Relaxed structures: P4/mmm MnPt(110) on Cmcm ScGe2(010)

1 cell of MnPt(110) on 1 of ScGe2(010), with [001] along [001]; the film is strained by +3.5% and −3.2% in the plane and −0.2% along its normal. The learned potential PET-MAD placed the film on the substrate, for up to three pairs of terminations. DFT then relaxed up to 6 Å on each side of the interface, with the rest of the substrate held and the rest of the film rigid, and the same atoms of each slab alone.

The interface (8 Ge, 6 Mn, 6 Pt and 4 Sc atoms), relaxed in r2SCAN+rVV10:
24
Lattice="3.7774 0 0 0 3.8681 0 0 0 38.4" pbc="T T F"
Sc 2.828 0.001 7.147
Ge 0.939 1.934 7.365
Ge 2.831 1.931 9.198
Sc 0.942 3.862 9.932
Ge 2.833 0 12.124
Ge 0.944 1.934 12.083
Sc 2.833 1.934 14.308
Ge 0.944 0 14.999
Ge 2.833 3.865 16.644
Sc 0.944 1.93 17.414
Ge 2.833 1.926 19.534
Ge 0.944 3.861 19.488
Pt 2.833 3.858 21.356
Mn 0.945 1.924 21.578
Mn 0.944 3.857 23.447
Pt 2.833 1.923 23.461
Pt 2.833 3.857 25.435
Mn 0.944 1.923 25.458
Pt 2.833 1.923 27.44
Mn 0.944 3.857 27.44
Mn 0.944 1.923 29.434
Pt 2.833 3.857 29.434
Pt 2.833 1.923 31.428
Mn 0.944 3.857 31.428

The strained slab of P4/mmm MnPt(110) alone (6 Mn and 6 Pt atoms), relaxed in r2SCAN+rVV10:
12
Lattice="3.7774 0 0 0 3.8681 0 0 0 23.04" pbc="T T F"
Mn 0.944 1.925 6.426
Pt 2.833 3.859 6.614
Pt 2.833 1.925 8.542
Mn 0.945 3.859 8.48
Mn 0.945 1.925 10.511
Pt 2.833 3.858 10.514
Pt 2.833 1.925 12.517
Mn 0.945 3.859 12.517
Mn 0.945 1.925 14.512
Pt 2.833 3.859 14.512
Pt 2.833 1.925 16.506
Mn 0.945 3.859 16.506

The interface (8 Ge, 6 Mn, 6 Pt and 4 Sc atoms), relaxed in r2SCAN+rVV10:
24
Lattice="3.7774 0 0 0 3.8681 0 0 0 38.4" pbc="T T F"
Ge 2.838 0.009 6.928
Ge 0.943 1.933 6.921
Sc 2.832 1.933 9.197
Ge 0.945 0 9.783
Ge 2.833 0 11.499
Sc 0.944 1.934 12.19
Ge 0.944 0 14.374
Ge 2.833 1.934 14.415
Sc 2.834 3.865 16.566
Ge 0.946 1.929 17.36
Ge 2.835 1.926 19.366
Sc 0.947 3.86 19.396
Pt 0.949 1.918 21.566
Mn 2.837 3.852 21.613
Mn 2.838 1.917 23.543
Pt 0.949 3.852 23.586
Pt 0.95 1.917 25.569
Mn 2.838 3.851 25.558
Mn 2.838 1.917 27.565
Pt 0.95 3.851 27.565
Pt 0.95 1.917 29.559
Mn 2.838 3.851 29.559
Mn 2.838 1.917 31.553
Pt 0.95 3.851 31.553
